Relaxed structures: I4/mmm WSi2(110) on Fm-3m Au(111)

3 cells of WSi2(110) on 7 of Au(111), with [3-3-1] along [2-31]; the film is strained by −1.3% and −2.0% in the plane and +0.5% along its normal. The learned potential PET-MAD placed the film on the substrate, for up to three pairs of terminations. DFT then relaxed up to 6 Å on each side of the interface, with the rest of the substrate held and the rest of the film rigid, and the same atoms of each slab alone.

The interface (35 Au, 36 Si and 18 W atoms), relaxed in r2SCAN+rVV10:
89
Lattice="-1.4537 7.5535 0 -5.8147 -5.0357 0 0 0 38.4" pbc="T T F"
Au -5.813 -3.36 7.494
Au -4.359 -0.842 7.494
Au -1.452 -0.842 7.494
Au -5.813 1.676 7.494
Au -2.906 1.676 7.494
Au -4.359 4.194 7.494
Au -1.452 4.194 7.494
Au -4.361 -2.522 9.921
Au -5.814 -0.004 9.921
Au -2.907 -0.004 9.921
Au -4.361 2.514 9.921
Au -1.454 2.514 9.921
Au -2.907 5.032 9.921
Au -1.453 7.55 9.921
Au -5.815 -1.679 12.293
Au -2.907 -1.679 12.293
Au -4.361 0.839 12.293
Au -1.454 0.839 12.293
Au -5.815 3.357 12.293
Au -2.907 3.357 12.293
Au -1.454 5.875 12.293
Au -5.834 -3.354 14.63
Au -4.313 4.2 14.62
Au -4.36 -0.77 14.671
Au -1.477 -0.823 14.711
Au -5.825 1.71 14.671
Au -2.905 1.665 14.692
Au -1.436 4.219 14.654
Au -4.336 -2.501 16.875
Au -1.477 2.544 17.016
Au -4.343 2.564 17.036
Au -5.781 -4.964 17.067
Au -5.865 0.012 17.082
Au -2.914 5.101 17.101
Au -2.979 0.007 17.295
Si -5.961 -3.902 19.406
Si -6.466 -1.411 19.382
Si -4.536 0.292 19.479
W -6.953 1.115 19.545
Si -5.013 2.796 19.476
Si -3.082 4.468 19.528
W -4.024 -2.216 19.572
Si -2.073 -0.541 19.573
W -2.604 1.951 19.552
Si -5.252 -1.817 21.756
W -3.312 -0.133 21.81
Si -5.746 0.699 21.761
Si -1.378 1.551 21.761
Si -3.795 2.382 21.76
W -6.224 3.218 21.794
W -1.859 4.06 21.799
Si -4.289 4.902 21.776
Si -2.33 6.574 21.79
Si -5.975 -3.911 24.055
W -4.043 -2.232 24.062
Si -6.465 -1.392 24.058
Si -2.106 -0.552 24.059
Si -4.524 0.286 24.061
W -6.947 1.124 24.064
W -2.586 1.964 24.059
Si -5.013 2.805 24.05
Si -3.067 4.479 24.054
Si -5.246 -1.813 26.335
W -3.313 -0.133 26.336
Si -5.741 0.708 26.336
Si -1.38 1.547 26.336
Si -3.793 2.383 26.335
W -6.221 3.224 26.336
W -1.86 4.064 26.336
Si -4.287 4.904 26.336
Si -2.339 6.58 26.335
W -4.041 -2.23 28.55
W -6.948 1.127 28.55
W -2.587 1.967 28.55
Si -5.982 -3.907 28.628
Si -6.461 -1.392 28.627
Si -2.1 -0.553 28.627
Si -4.528 0.289 28.628
Si -5.007 2.804 28.627
Si -3.074 4.486 28.628
W -3.313 -0.133 30.766
W -6.22 3.224 30.766
W -1.859 4.063 30.766
Si -5.231 -1.817 30.942
Si -5.76 0.716 30.941
Si -1.399 1.555 30.941
Si -3.777 2.379 30.942
Si -4.307 4.912 30.941
Si -2.323 6.576 30.942

The strained slab of I4/mmm WSi2(110) alone (36 Si and 18 W atoms), relaxed in r2SCAN+rVV10:
54
Lattice="-1.4537 7.5535 0 -5.8147 -5.0357 0 0 0 25.6" pbc="T T F"
Si -5.956 -3.893 7.047
Si -6.476 -1.363 7.047
Si -2.115 -0.523 7.047
Si -4.502 0.303 7.047
Si -5.022 2.834 7.047
Si -3.048 4.5 7.047
W -4.035 -2.208 7.197
W -6.943 1.149 7.197
W -2.582 1.988 7.197
Si -5.241 -1.79 9.347
Si -5.736 0.731 9.347
Si -1.375 1.57 9.347
Si -3.788 2.406 9.347
Si -4.282 4.927 9.347
Si -2.334 6.602 9.347
W -3.308 -0.11 9.394
W -6.215 3.247 9.394
W -1.854 4.086 9.394
Si -5.974 -3.887 11.648
Si -6.455 -1.37 11.648
Si -2.094 -0.531 11.648
Si -4.52 0.309 11.648
Si -5.001 2.826 11.648
Si -3.067 4.506 11.648
W -4.034 -2.209 11.652
W -6.941 1.148 11.652
W -2.58 1.987 11.652
Si -5.239 -1.792 13.927
W -3.307 -0.112 13.928
Si -5.734 0.729 13.928
Si -1.373 1.568 13.928
Si -3.786 2.405 13.927
W -6.214 3.245 13.928
W -1.853 4.085 13.928
Si -4.281 4.925 13.928
Si -2.332 6.601 13.927
W -4.034 -2.209 16.142
W -6.941 1.149 16.142
W -2.58 1.988 16.142
Si -5.975 -3.886 16.22
Si -6.454 -1.371 16.219
Si -2.093 -0.532 16.219
Si -4.521 0.311 16.22
Si -5 2.825 16.219
Si -3.067 4.507 16.22
W -3.306 -0.112 18.358
W -6.213 3.245 18.358
W -1.852 4.084 18.358
Si -5.224 -1.796 18.533
Si -5.753 0.737 18.533
Si -1.392 1.576 18.533
Si -3.77 2.401 18.533
Si -4.3 4.933 18.533
Si -2.316 6.597 18.533
